Relaxed point defects in MgF2 (Pbcn)

Each is one defect in a periodic cell, named by the atoms that it adds and removes. Nearby atoms may have rearranged, and its site needn't be the most stable one. Unless it was free, the lattice is the bulk crystal's, which may come from another functional.

One interstitial B atom (BF64Mg32, charge +1), loosely relaxed in r2SCAN:
97
Lattice="9.1637 -5.5541 0 9.1637 5.5541 0 0 -5.5541 10.0897" pbc="T T T"
F 5.771 -3.396 0.414
F 10.421 -3.414 0.411
F 1.068 -0.623 0.425
F 5.629 -0.646 0.437
F 10.231 -0.611 0.405
F 14.791 -0.627 0.423
F 10.406 2.202 0.377
F 5.792 2.144 0.529
Mg 9.151 0.975 1.147
Mg 6.866 -1.919 1.25
Mg 11.523 -1.891 1.166
Mg 13.73 0.873 1.249
Mg 9.175 -4.685 1.254
Mg 2.32 -1.884 1.252
Mg 16.023 -1.872 1.302
Mg 4.591 0.829 1.294
F 7.846 -3.493 2.016
F 8.121 -0.575 1.986
F 12.558 -3.41 2.066
F 12.714 -0.635 2.088
F 17.291 -0.633 2.139
F 7.935 2.162 2.121
F 12.55 2.185 2.107
F 3.557 -0.648 2.157
F 10.293 0.807 2.796
F 5.584 -4.929 2.942
F 10.597 -2.013 2.865
F 10.188 -4.837 2.975
F 1.285 -2.071 2.956
F 5.935 -2.113 3.014
F 14.987 -2.127 2.986
F 5.65 0.626 2.977
Mg 9.318 -0.646 3.452
Mg 6.85 -3.733 3.73
Mg 11.535 -3.637 3.685
Mg 9.167 -6.422 3.805
Mg 4.631 -0.883 3.833
Mg 13.715 -0.875 3.783
Mg 6.886 1.908 3.783
Mg 11.51 1.986 3.779
F 8.547 -2.344 4.01
F 12.688 -4.906 4.639
F 8.2 0.602 4.565
F 12.646 0.617 4.648
F 8.073 -4.947 4.664
F 12.458 -2.158 4.68
F 17.094 -2.159 4.661
F 3.361 -2.128 4.674
F 5.899 -3.422 5.449
F 10.108 -3.298 5.419
B 8.909 -2.288 5.401
F 9.978 -1.023 5.365
F 5.595 -6.207 5.466
F 10.185 -6.179 5.503
F 1.235 -3.502 5.45
F 14.982 -3.462 5.455
F 5.686 -0.696 5.516
Mg 6.809 -7.497 6.316
Mg 11.432 -7.477 6.333
Mg 4.611 -4.66 6.316
Mg 13.764 -4.742 6.316
Mg 8.996 -4.806 6.427
Mg 11.576 -1.904 6.402
Mg 9.057 0.91 6.352
Mg 6.923 -1.98 6.523
F 12.443 -3.487 7.109
F 3.335 -3.43 7.137
F 8.07 -6.314 7.203
F 12.686 -6.214 7.154
F 17.03 -3.404 7.171
F 12.7 -0.61 7.173
F 8.009 -0.5 7.316
F 7.788 -3.66 7.403
F 1.07 -4.969 7.917
F 5.759 -7.723 7.985
F 10.38 -7.739 7.988
F 5.574 -4.93 8.029
F 10.183 -4.947 7.995
F 14.752 -4.912 8.011
F 10.401 -2.143 7.955
F 5.779 -2.181 8.083
Mg 13.734 -6.42 8.837
Mg 2.294 -3.695 8.813
Mg 11.439 -3.681 8.828
Mg 9.146 -6.48 8.864
Mg 4.584 -6.431 8.858
Mg 16.01 -3.67 8.854
Mg 9.15 -0.885 8.872
Mg 6.768 -3.702 8.981
F 12.517 -7.72 9.616
F 12.495 -2.15 9.641
F 7.903 -7.727 9.684
F 8.072 -4.968 9.689
F 3.518 -4.942 9.713
F 12.662 -4.936 9.684
F 17.288 -4.911 9.695
F 7.912 -2.161 9.733

One interstitial B atom (BF128Mg64, charge +2, atomic moments summing to 0.6 μB), relaxed in r2SCAN:
193
Lattice="-9.1637 0 -10.0897 -9.1637 0 10.0897 -9.1637 11.1081 0" pbc="T T T"
Mg -13.774 6.405 -8.859
Mg -9.163 0.874 -8.833
Mg -11.457 3.666 -8.826
Mg -16.025 9.212 -8.834
F -10.396 2.154 -7.994
F -14.807 4.918 -7.983
F -14.972 7.699 -7.999
F -19.377 10.477 -7.996
F -8.11 0.641 -7.165
F -12.501 3.422 -7.153
F -12.724 6.152 -7.2
F -17.072 8.979 -7.161
Mg -11.435 1.915 -6.328
Mg -13.76 4.669 -6.314
Mg -16.028 7.47 -6.314
Mg -18.327 10.236 -6.314
F -10.217 0.642 -5.472
F -5.604 0.64 -5.464
F -10.41 3.444 -5.455
F -14.765 6.208 -5.474
F -19.583 8.973 -5.47
F -14.953 8.964 -5.461
F -14.976 3.41 -5.439
F -10.222 6.225 -5.433
F -12.519 2.136 -4.67
F -12.413 7.726 -4.652
F -7.931 2.147 -4.64
F -17.282 4.888 -4.63
F -12.676 4.933 -4.646
F -17.075 7.685 -4.638
F -21.911 10.445 -4.615
F -17.27 10.469 -4.644
Mg -13.714 0.909 -3.777
Mg -9.165 0.863 -3.795
Mg -4.576 0.876 -3.786
Mg -16.04 3.644 -3.776
Mg -11.496 3.599 -3.792
Mg -6.874 3.636 -3.795
Mg -18.323 6.425 -3.79
Mg -13.744 6.418 -3.79
Mg -20.618 9.193 -3.791
Mg -16.034 9.201 -3.795
Mg -9.322 6.218 -3.677
Mg -11.605 9.201 -3.587
F -10.43 2.113 -2.957
F -5.817 2.134 -2.955
F -14.8 4.913 -2.953
F -19.582 7.684 -2.95
F -14.97 7.692 -2.956
F -19.375 10.453 -2.962
F -14.768 10.463 -2.954
F -14.986 2.144 -2.942
F -19.385 4.922 -2.943
F -10.51 7.582 -2.881
F -23.906 10.566 -2.856
F -10.267 4.795 -2.85
F -12.672 0.648 -2.104
F -8.105 0.64 -2.12
F -3.516 0.62 -2.11
F -17.111 3.381 -2.125
F -12.534 3.399 -2.116
F -7.917 3.431 -2.122
F -17.275 6.181 -2.114
F -12.71 6.18 -2.108
F -8.164 6.2 -2.111
F -21.693 8.969 -2.114
F -17.082 8.964 -2.121
F -12.572 8.928 -1.989
Mg -16.029 1.894 -1.265
Mg -11.467 1.926 -1.27
Mg -6.859 1.917 -1.291
Mg -18.333 4.68 -1.27
Mg -13.767 4.674 -1.273
Mg -20.622 7.452 -1.275
Mg -16.034 7.452 -1.284
Mg -18.331 10.227 -1.296
Mg -9.152 4.635 -1.195
Mg -11.493 7.398 -1.172
Mg -22.85 10.271 -1.201
Mg -13.776 10.274 -1.237
F -10.223 0.645 -0.489
F -24.156 8.974 -0.459
F -14.995 8.982 -0.451
F -14.78 0.648 -0.394
F -5.64 0.655 -0.405
F -1.036 0.65 -0.442
F -19.581 3.431 -0.409
F -15 3.415 -0.423
F -10.395 3.381 -0.382
F -5.815 3.418 -0.428
F -19.378 6.199 -0.42
F -14.797 6.193 -0.424
F -10.213 6.16 -0.385
F -5.647 6.181 -0.432
F -19.575 8.964 -0.433
F -10.408 8.963 -0.441
F -17.084 2.125 0.399
F -12.497 2.134 0.426
F -3.345 2.144 0.43
F -7.918 2.201 0.36
F -21.868 4.914 0.404
F -17.286 4.911 0.416
F -12.701 4.903 0.403
F -8.092 4.94 0.43
F -21.673 7.686 0.422
F -17.08 7.704 0.415
F -7.936 7.709 0.407
F -26.431 10.47 0.389
F -17.289 10.499 0.4
F -12.706 10.477 0.43
F -12.504 7.683 0.463
F -21.843 10.474 0.451
Mg -9.183 0.978 1.116
Mg -6.856 3.661 1.248
Mg -18.323 6.424 1.234
Mg -13.736 6.395 1.24
Mg -20.624 9.179 1.231
Mg -16.013 9.235 1.185
Mg -13.736 0.886 1.286
Mg -4.577 0.883 1.268
Mg -16.043 3.635 1.25
Mg -11.462 3.653 1.268
Mg -9.16 6.432 1.286
Mg -11.455 9.21 1.268
F -14.943 7.728 2.03
F -19.41 10.539 1.967
F -14.982 2.146 2.115
F -10.393 2.143 2.113
F -5.802 2.161 2.099
F -14.823 4.934 2.108
F -10.214 4.911 2.115
F -19.389 4.953 2.125
F -19.55 7.703 2.121
F -10.408 7.699 2.109
F -23.925 10.455 2.109
F -14.809 10.479 2.116
F -8.063 0.751 2.806
F -17.083 3.429 2.934
F -12.501 3.413 2.941
F -7.902 3.439 2.937
F -12.722 6.193 2.944
F -8.112 6.204 2.947
F -17.038 9.017 2.915
F -12.517 8.976 2.944
F -12.663 0.631 2.955
F -3.55 0.656 2.956
F -17.291 6.244 2.957
F -21.553 8.99 3.008
Mg -18.263 10.433 3.438
Mg -15.928 7.436 3.632
Mg -20.682 7.344 3.711
Mg -16.037 1.897 3.783
Mg -11.445 1.918 3.779
Mg -6.827 1.959 3.761
Mg -18.321 4.675 3.769
Mg -13.758 4.667 3.763
Mg -9.162 4.689 3.784
Mg -11.457 7.458 3.78
Mg -22.894 10.239 3.787
Mg -13.734 10.252 3.771
F -19.174 8.937 4.483
F -10.105 0.581 4.597
F -14.994 3.421 4.624
F -14.833 6.205 4.636
F -10.223 6.185 4.63
F -5.701 0.585 4.661
F -10.374 3.377 4.653
F -15.038 8.938 4.654
F -7.905 2.045 5.441
F -12.704 4.895 5.427
F -17.349 7.771 5.418
F -17.385 10.047 5.402
F -12.464 2.109 5.462
F -17.301 4.946 5.474
F -12.538 7.69 5.453
F -21.801 10.454 5.464
B -18.243 8.884 5.574
Mg -11.472 3.671 6.31
Mg -13.71 6.363 6.295
Mg -9.259 1.012 6.356
Mg -15.696 9.207 6.449
F -14.793 4.896 7.136
F -15.001 7.592 7.143
F -19.423 10.521 7.137
F -10.444 2.198 7.197
F -8.107 0.605 7.901
F -17.031 8.988 7.896
F -12.529 3.412 7.975
F -12.698 6.182 7.976
Mg -13.749 4.676 8.822
Mg -18.322 10.241 8.834
Mg -11.485 1.926 8.86
Mg -16.059 7.427 8.858

One interstitial Al atom (AlF64Mg32, charge +3), loosely relaxed in r2SCAN:
97
Lattice="9.1637 -5.5541 0 9.1637 5.5541 0 0 -5.5541 10.0897" pbc="T T T"
F 5.642 -0.577 0.338
F 5.838 -3.379 0.439
F 10.4 -3.352 0.448
F 1.095 -0.585 0.411
F 14.859 -0.59 0.417
F 10.405 2.162 0.414
F 10.238 -0.592 0.46
F 5.796 2.207 0.475
Mg 2.316 -1.883 1.207
Mg 6.866 -1.826 1.219
Mg 4.56 0.885 1.224
Mg 9.182 -4.653 1.268
Mg 11.489 -1.841 1.294
Mg 16.037 -1.849 1.316
Mg 9.175 0.91 1.278
Mg 13.788 0.885 1.266
F 12.557 2.187 2.042
F 12.514 -3.392 2.07
F 7.956 -3.344 2.07
F 3.498 -0.595 2.061
F 8.111 -0.595 2.106
F 12.738 -0.597 2.121
F 17.265 -0.578 2.147
F 7.935 2.177 2.105
F 1.262 -2.142 2.89
F 5.817 -2.075 2.91
F 5.596 0.646 2.901
F 5.659 -4.877 2.997
F 10.124 -4.888 3.031
F 10.45 -2.103 2.967
F 15.023 -2.095 3.008
F 10.215 0.666 2.964
Mg 6.878 -3.517 3.648
Mg 11.504 1.953 3.644
Mg 9.176 -6.515 3.731
Mg 11.499 -3.645 3.71
Mg 9.187 -0.866 3.75
Mg 4.525 -0.842 3.728
Mg 6.861 1.856 3.718
Mg 13.745 -0.844 3.787
F 12.639 -4.938 4.639
F 3.318 -2.142 4.615
F 8.114 0.594 4.642
F 12.64 0.625 4.575
F 12.564 -2.156 4.659
F 17.124 -2.206 4.663
F 7.937 -2.13 4.665
F 7.9 -4.882 4.885
F 14.98 -3.531 5.413
F 10.402 -3.418 5.369
F 5.585 -0.682 5.408
F 10.16 -6.273 5.45
F 5.789 -6.203 5.541
F 1.363 -3.57 5.512
F 5.918 -3.531 5.501
F 10.383 -0.599 5.545
Mg 11.502 -7.42 6.32
Mg 2.678 -4.881 6.292
Al 6.663 -4.895 6.316
Mg 13.734 -4.755 6.296
Mg 9.444 -4.712 6.305
Mg 16.022 -2.196 6.292
Mg 11.484 -2.128 6.313
Mg 6.848 -1.778 6.297
Mg 9.05 0.836 6.31
F 7.889 -6.107 7.003
F 7.824 -3.649 7.067
F 12.662 -0.796 7.131
F 12.723 -6.218 7.181
F 12.472 -3.551 7.167
F 17.116 -3.463 7.216
F 3.305 -3.371 7.22
F 8.194 -0.706 7.164
F 1.233 -4.918 7.835
F 5.819 -7.719 7.945
F 5.802 -4.91 7.853
F 14.858 -4.948 7.939
F 10.357 -2.244 7.943
F 10.353 -7.671 7.957
F 10.216 -4.978 8.01
F 5.902 -2.148 7.982
Mg 4.581 -6.441 8.794
Mg 9.202 -6.437 8.934
Mg 13.793 -6.412 8.853
Mg 11.482 -3.691 8.889
Mg 16.026 -3.677 8.893
Mg 2.296 -3.537 8.926
Mg 9.228 -0.895 8.863
Mg 6.87 -3.564 9
F 7.899 -7.658 9.635
F 3.584 -4.871 9.57
F 8.124 -4.896 9.65
F 17.374 -4.892 9.625
F 12.49 -2.119 9.617
F 12.515 -7.629 9.698
F 12.751 -4.909 9.683
F 7.955 -2.111 9.715

One interstitial Al atom (AlF64Mg32, charge +1), loosely relaxed in r2SCAN:
97
Lattice="9.1637 -5.5541 0 9.1637 5.5541 0 0 -5.5541 10.0897" pbc="T T T"
F 10.547 -3.445 0.301
F 1.106 -0.695 0.391
F 5.613 -0.645 0.436
F 5.814 2.087 0.417
F 5.814 -3.547 0.526
F 10.192 -0.687 0.467
F 14.872 -0.596 0.503
F 10.448 2.115 0.462
Mg 9.504 -4.701 1.206
Mg 13.343 0.82 1.242
Mg 16.031 -2.069 1.271
Mg 11.403 -1.991 1.259
Mg 2.3 -1.913 1.317
Mg 6.924 -1.786 1.304
Mg 4.56 0.852 1.291
Mg 9.2 0.865 1.305
F 8.262 -3.282 1.469
Mg 6.876 -4.69 1.738
F 17.267 -0.636 2.041
F 12.459 -3.456 2.141
F 12.499 -0.714 2.113
F 3.498 -0.616 2.144
F 8.153 -0.59 2.185
F 7.944 2.116 2.158
F 12.439 2.182 2.179
F 14.443 0.458 2.731
F 14.983 -2.151 2.942
F 10.217 -4.93 2.993
F 10.366 -2.179 2.982
F 1.206 -2.092 2.986
F 5.863 -1.943 2.963
F 5.607 0.708 2.967
F 10.24 0.672 2.991
Mg 13.659 -0.937 3.787
Mg 4.579 -0.811 3.826
Mg 9.213 -0.828 3.832
Mg 6.882 1.909 3.841
Mg 9.168 -6.384 3.885
Mg 11.446 -3.647 3.853
Mg 11.437 1.95 3.863
Al 7.116 -3.613 4.096
F 17.08 -2.1 4.65
F 12.697 -4.893 4.688
F 12.477 -2.155 4.676
F 3.359 -2.112 4.656
F 12.676 0.639 4.657
F 8.133 0.655 4.684
F 7.972 -2.115 4.784
F 8.162 -4.909 4.957
F 5.616 -6.199 5.435
F 10.258 -6.161 5.528
F 1.248 -3.377 5.522
F 5.932 -3.404 5.51
F 10.411 -3.404 5.534
F 15.001 -3.398 5.502
F 5.651 -0.618 5.516
F 10.226 -0.615 5.518
Mg 6.88 -7.418 6.335
Mg 11.495 -7.427 6.332
Mg 4.598 -4.716 6.295
Mg 13.76 -4.654 6.35
Mg 11.458 -1.889 6.348
Mg 6.876 -1.823 6.439
Mg 9.185 0.905 6.353
Mg 9.264 -4.667 6.489
F 3.414 -3.397 7.118
F 8.142 -6.184 7.225
F 12.739 -6.185 7.176
F 7.969 -3.367 7.232
F 12.507 -3.399 7.187
F 17.102 -3.385 7.175
F 8.114 -0.576 7.222
F 12.689 -0.622 7.182
F 5.768 -7.717 7.969
F 10.464 -7.678 8.009
F 1.05 -4.899 8.04
F 5.654 -4.936 7.969
F 14.821 -4.917 8.035
F 10.408 -2.127 8.018
F 10.262 -4.929 8.102
F 5.84 -2.148 8.058
Mg 4.587 -6.429 8.844
Mg 13.774 -6.426 8.844
Mg 6.89 -3.698 8.848
Mg 2.397 -3.641 8.76
Mg 11.457 -3.6 8.845
Mg 16.043 -3.608 8.811
Mg 9.156 -0.887 8.849
Mg 9.186 -6.447 8.874
F 7.782 -7.582 9.577
F 12.643 -4.955 9.608
F 12.578 -7.689 9.705
F 3.554 -4.926 9.674
F 8.138 -4.909 9.732
F 7.933 -2.165 9.712
F 12.546 -2.171 9.734
F 17.22 -4.966 9.773

One interstitial Al atom (AlF64Mg32, charge +2, atomic moments summing to 0.5 μB), loosely relaxed in r2SCAN:
97
Lattice="9.1637 -5.5541 0 9.1637 5.5541 0 0 -5.5541 10.0897" pbc="T T T"
F 10.497 -3.377 0.322
F 1.089 -0.669 0.426
F 5.817 2.057 0.415
F 5.816 -3.529 0.512
F 5.606 -0.679 0.451
F 10.215 -0.663 0.455
F 14.886 -0.615 0.516
F 10.448 2.117 0.463
Mg 9.544 -4.658 1.258
Mg 11.439 -1.952 1.266
Mg 2.296 -1.913 1.312
Mg 6.94 -1.785 1.275
Mg 4.559 0.838 1.295
Mg 9.208 0.853 1.299
Mg 13.344 0.862 1.262
Mg 6.875 3.418 1.286
Mg 6.877 -4.835 1.479
F 8.164 -3.362 1.751
F 12.462 -3.464 2.134
F 12.582 -0.692 2.128
F 17.248 -0.639 2.089
F 3.535 -0.652 2.157
F 8.161 -0.628 2.187
F 7.953 2.084 2.177
F 12.464 2.208 2.206
F 14.575 0.551 2.753
F 14.98 -2.164 2.943
F 10.222 -4.927 3.023
F 10.382 -2.176 2.968
F 1.207 -2.102 2.976
F 5.65 0.622 2.959
F 10.26 0.66 2.98
F 5.969 -2.156 3.071
Mg 13.694 -0.916 3.795
Mg 4.588 -0.841 3.836
Mg 9.243 -0.821 3.833
Mg 9.172 -6.412 3.867
Mg 11.471 -3.637 3.859
Mg 6.881 1.882 3.855
Mg 11.429 1.954 3.868
Al 6.975 -3.516 4.042
F 17.064 -2.091 4.64
F 12.702 0.656 4.632
F 12.717 -4.899 4.674
F 3.357 -2.111 4.665
F 7.948 -2.147 4.707
F 12.491 -2.137 4.674
F 8.139 0.633 4.692
F 8.105 -4.8 4.785
F 5.633 -6.163 5.43
F 10.21 -6.151 5.514
F 1.24 -3.371 5.518
F 5.89 -3.396 5.458
F 10.402 -3.394 5.514
F 14.996 -3.398 5.505
F 5.665 -0.629 5.504
F 10.224 -0.619 5.529
Mg 6.87 -7.411 6.322
Mg 11.473 -7.413 6.332
Mg 4.565 -4.713 6.313
Mg 13.757 -4.657 6.347
Mg 11.459 -1.898 6.349
Mg 9.217 -4.653 6.423
Mg 6.888 -1.804 6.447
Mg 9.192 0.908 6.363
F 3.391 -3.39 7.127
F 8.113 -6.155 7.194
F 12.732 -6.178 7.167
F 7.934 -3.365 7.186
F 12.511 -3.4 7.186
F 17.109 -3.367 7.161
F 8.116 -0.566 7.247
F 12.682 -0.624 7.18
F 5.794 -7.685 7.986
F 10.455 -7.662 8.006
F 5.632 -4.926 7.973
F 14.826 -4.916 8.04
F 5.837 -2.144 8.05
F 10.407 -2.123 8.022
F 1.028 -4.881 8.074
F 10.228 -4.905 8.058
Mg 4.565 -6.423 8.847
Mg 13.759 -6.43 8.831
Mg 6.885 -3.701 8.835
Mg 2.38 -3.622 8.78
Mg 11.447 -3.614 8.836
Mg 16.044 -3.584 8.767
Mg 9.186 -6.429 8.853
Mg 9.174 -0.885 8.867
F 7.862 -7.654 9.641
F 12.655 -4.953 9.625
F 12.582 -7.689 9.714
F 3.528 -4.928 9.695
F 8.122 -4.927 9.732
F 7.929 -2.156 9.719
F 12.54 -2.177 9.735
F 17.197 -4.918 9.856

One interstitial C atom (CF64Mg32, charge +2), loosely relaxed in r2SCAN:
97
Lattice="9.1637 -5.5541 0 9.1637 5.5541 0 0 -5.5541 10.0897" pbc="T T T"
F 5.84 -3.414 0.438
F 10.376 -3.408 0.396
F 1.098 -0.641 0.414
F 5.651 -0.627 0.42
F 10.172 -0.618 0.383
F 14.722 -0.615 0.383
F 10.369 2.17 0.377
F 5.745 2.161 0.531
Mg 9.213 -4.704 1.23
Mg 2.325 -1.93 1.226
Mg 9.151 0.901 1.214
Mg 13.698 0.867 1.222
Mg 6.903 -1.875 1.262
Mg 11.37 -1.91 1.276
Mg 15.977 -1.871 1.266
Mg 4.533 0.852 1.294
F 8.005 -3.394 2.05
F 17.276 -0.646 2.015
F 12.468 -3.411 2.093
F 3.571 -0.694 2.09
F 8.134 -0.621 2.147
F 12.627 -0.645 2.093
F 7.92 2.154 2.08
F 12.568 2.155 2.083
F 10.246 -4.973 2.883
F 1.314 -2.205 2.882
F 14.732 0.535 2.864
F 5.647 0.591 2.931
F 10.264 0.683 2.876
F 14.986 -2.158 2.956
F 10.351 -2.146 2.972
F 5.981 -2.216 3.063
Mg 6.91 -3.917 3.51
Mg 9.199 -6.58 3.643
Mg 11.441 -3.683 3.73
Mg 4.614 -0.91 3.744
Mg 9.282 -0.732 3.745
Mg 11.539 1.898 3.741
Mg 13.7 -0.943 3.754
Mg 6.878 1.87 3.759
F 8.142 -5.115 4.363
F 12.664 -4.961 4.552
F 3.484 -2.222 4.638
F 12.492 -2.184 4.633
F 17.121 -2.223 4.605
F 12.755 0.629 4.626
F 8.122 0.585 4.657
F 7.991 -2.257 5.183
F 10.299 -6.347 5.311
F 5.624 -6.209 5.439
F 1.33 -3.452 5.406
F 10.447 -3.496 5.413
F 14.976 -3.446 5.446
F 5.578 -0.595 5.445
F 10.232 -0.637 5.448
F 6.378 -3.614 5.586
C 7.792 -3.383 6.015
Mg 9.309 -4.93 6.103
Mg 13.602 -4.594 6.206
Mg 6.873 -7.494 6.265
Mg 11.526 -7.523 6.27
Mg 11.419 -1.938 6.287
Mg 9.255 0.951 6.316
Mg 4.501 -4.835 6.355
Mg 6.491 -0.991 7.001
F 8.124 -6.201 7.065
F 12.686 -6.165 7.123
F 3.395 -3.446 7.143
F 17.101 -3.395 7.149
F 12.457 -3.408 7.16
F 12.675 -0.716 7.18
F 8.215 -0.433 7.244
F 7.567 -2.779 7.251
F 10.429 -7.684 7.925
F 14.844 -5.008 7.899
F 10.176 -4.909 7.891
F 10.307 -2.155 7.926
F 5.815 -7.719 7.964
F 1.135 -4.905 7.984
F 5.655 -4.918 7.954
F 5.539 -2.13 8.184
Mg 9.158 -6.414 8.775
Mg 2.306 -3.639 8.842
Mg 11.366 -3.614 8.794
Mg 16.07 -3.599 8.845
Mg 4.587 -6.462 8.852
Mg 13.504 -6.375 8.922
Mg 9.232 -0.831 8.878
Mg 6.69 -3.651 9
F 8.087 -4.857 9.608
F 7.82 -2.08 9.624
F 12.478 -2.144 9.634
F 12.405 -7.684 9.716
F 7.914 -7.638 9.658
F 3.57 -4.907 9.66
F 17.291 -4.892 9.668
F 12.626 -4.839 9.657

One interstitial C atom (CF64Mg32, charge +4), loosely relaxed in r2SCAN:
97
Lattice="9.1637 -5.5541 0 9.1637 5.5541 0 0 -5.5541 10.0897" pbc="T T T"
F 10.415 -3.394 0.324
F 14.719 -0.656 0.397
F 5.668 -0.577 0.41
F 10.447 2.188 0.405
F 1.051 -0.684 0.538
F 10.156 -0.644 0.484
F 5.766 2.17 0.523
F 5.966 -3.616 0.673
Mg 9.322 -4.647 1.208
Mg 2.396 -1.938 1.246
Mg 13.51 0.698 1.241
Mg 9.197 0.997 1.236
Mg 11.37 -1.958 1.276
Mg 15.962 -1.868 1.292
Mg 7.02 -1.617 1.258
Mg 4.526 0.886 1.3
F 8.247 -3.159 1.904
F 12.386 -3.476 2.116
F 3.581 -0.672 2.082
F 12.601 2.136 2.087
F 7.852 -5.858 2.211
F 12.565 -0.747 2.153
F 8.145 -0.414 2.209
F 8.019 2.344 2.158
Mg 6.749 -4.069 2.455
F 1.391 -2.188 2.9
F 6.038 -2.235 2.916
F 5.663 0.613 2.926
F 10.312 0.752 2.875
F 10.042 -4.945 3.03
F 14.957 -2.176 2.97
F 10.359 -2.127 3.014
F 14.518 0.479 2.953
Mg 9.231 -6.669 3.625
Mg 4.635 -0.926 3.696
Mg 9.357 -0.646 3.73
Mg 11.373 -3.683 3.771
Mg 13.646 -1.027 3.84
Mg 6.883 1.894 3.79
Mg 11.599 1.886 3.764
F 12.584 -4.999 4.544
F 7.699 -4.313 4.591
F 3.534 -2.247 4.632
F 17.066 -2.06 4.635
F 12.458 -2.281 4.721
F 12.655 0.525 4.701
F 8.138 0.621 4.718
F 7.72 -2.169 5.015
F 10.269 -6.342 5.305
F 1.336 -3.448 5.413
C 7.289 -3.349 5.43
F 5.58 -0.522 5.374
F 5.65 -6.183 5.496
F 10.254 -3.493 5.46
F 14.988 -3.418 5.475
F 5.969 -3.346 5.501
F 10.227 -0.659 5.458
Mg 13.567 -4.567 6.145
Mg 2.408 -2.002 6.248
Mg 11.374 -1.944 6.341
Mg 6.883 -7.494 6.351
Mg 9.631 -4.995 6.424
Mg 4.432 -4.899 6.383
Mg 9.309 0.918 6.363
F 7.821 -3.587 6.647
Mg 6.565 -0.756 6.898
F 8.22 -6.166 7.088
F 12.744 -6.202 7.081
F 12.387 -3.469 7.136
F 17.087 -3.487 7.183
F 3.432 -3.446 7.155
F 12.656 -0.769 7.235
F 8.333 -0.658 7.221
F 10.451 -7.692 7.904
F 14.854 -4.979 7.924
F 5.665 -4.909 7.936
F 5.828 -7.737 8.032
F 1.148 -4.95 8.033
F 10.33 -2.231 7.997
F 5.844 -2.121 7.998
F 10.319 -4.991 8.135
Mg 2.348 -3.647 8.815
Mg 9.21 -6.477 8.881
Mg 13.607 -6.462 8.851
Mg 4.608 -6.44 8.871
Mg 11.48 -3.607 8.866
Mg 16.064 -3.629 8.911
Mg 9.262 -0.897 8.932
Mg 6.727 -3.671 9.003
F 8.113 -4.871 9.647
F 12.675 -4.928 9.615
F 12.475 -7.709 9.705
F 7.875 -7.636 9.651
F 3.566 -4.92 9.667
F 17.305 -4.938 9.709
F 12.575 -2.173 9.678
F 7.868 -2.134 9.668

One interstitial C atom (CF64Mg32, charge -2), loosely relaxed in r2SCAN:
97
Lattice="9.1637 -5.5541 0 9.1637 5.5541 0 0 -5.5541 10.0897" pbc="T T T"
F 10.253 -3.248 0.306
F 5.717 -0.545 0.313
F 9.93 4.679 0.308
F 5.759 -3.352 0.433
F 5.735 2.136 0.425
F 10.209 -0.6 0.452
F 14.723 -0.619 0.451
F 10.381 2.123 0.462
Mg 9.202 -4.729 1.304
Mg 6.804 -1.852 1.306
Mg 11.416 -1.908 1.305
Mg 15.954 -1.926 1.263
F 2.367 0.5 1.295
Mg 4.417 0.853 1.281
Mg 9.177 0.903 1.327
Mg 13.676 0.938 1.285
Mg 2.146 -1.597 1.535
F 3.993 -0.991 2.012
F 7.873 -3.403 2.064
F 8.097 -0.633 2.136
F 12.643 -0.559 2.117
F 17.094 -0.641 2.117
F 7.826 2.102 2.081
F 12.71 -3.135 2.179
F 12.43 2.132 2.158
C 10.719 -5.243 2.766
F 5.578 -4.872 2.956
F 10.428 -2.093 2.994
F 14.991 -2.1 2.995
F 10.213 0.528 2.989
F 5.59 0.691 2.969
F 10.15 3.039 2.981
F 5.927 -2.112 3.08
Mg 9.239 -6.459 3.66
Mg 6.915 -3.682 3.771
Mg 11.531 -3.66 3.813
Mg 9.143 -0.906 3.812
Mg 13.71 -0.866 3.766
Mg 4.542 -0.831 3.839
Mg 11.422 1.847 3.803
Mg 6.853 1.932 3.795
F 8.15 -4.929 4.624
F 17.095 -2.132 4.642
F 8.095 0.641 4.633
F 3.325 -2.163 4.651
F 7.96 -2.183 4.693
F 12.515 -2.1 4.699
F 12.674 0.622 4.66
F 12.837 -4.832 4.793
F 5.626 -6.2 5.449
F 10.175 -6.23 5.5
F 1.247 -3.456 5.515
F 5.829 -3.463 5.464
F 10.427 -3.419 5.522
F 15.035 -3.417 5.522
F 5.641 -0.662 5.527
F 10.181 -0.65 5.507
Mg 6.896 -7.431 6.305
Mg 11.446 -7.449 6.302
Mg 4.562 -4.697 6.309
Mg 9.181 -4.7 6.306
Mg 6.84 -1.967 6.316
Mg 11.44 -1.921 6.335
Mg 9.133 0.872 6.311
Mg 13.791 -4.656 6.413
F 3.322 -3.408 7.142
F 8.041 -0.634 7.118
F 12.686 -0.646 7.144
F 8.114 -6.183 7.191
F 12.698 -6.192 7.186
F 7.903 -3.439 7.178
F 12.514 -3.389 7.242
F 17.086 -3.403 7.182
F 5.684 -4.957 7.901
F 5.806 -7.693 7.968
F 10.39 -7.652 7.967
F 0.998 -4.91 7.99
F 10.218 -4.88 8.014
F 5.755 -2.163 7.981
F 10.336 -2.126 7.958
F 14.815 -4.91 8.061
Mg 4.572 -6.42 8.831
Mg 2.241 -3.623 8.836
Mg 9.033 -0.886 8.781
Mg 9.173 -6.39 8.876
Mg 13.712 -6.415 8.869
Mg 6.81 -3.694 8.863
Mg 16.031 -3.589 8.878
Mg 11.411 -3.547 8.923
F 3.664 -4.794 9.46
F 7.765 -2.132 9.625
F 12.448 -7.651 9.683
F 7.868 -7.622 9.684
F 8.126 -4.877 9.704
F 12.681 -4.863 9.672
F 17.223 -4.885 9.665
F 12.433 -2.027 9.699
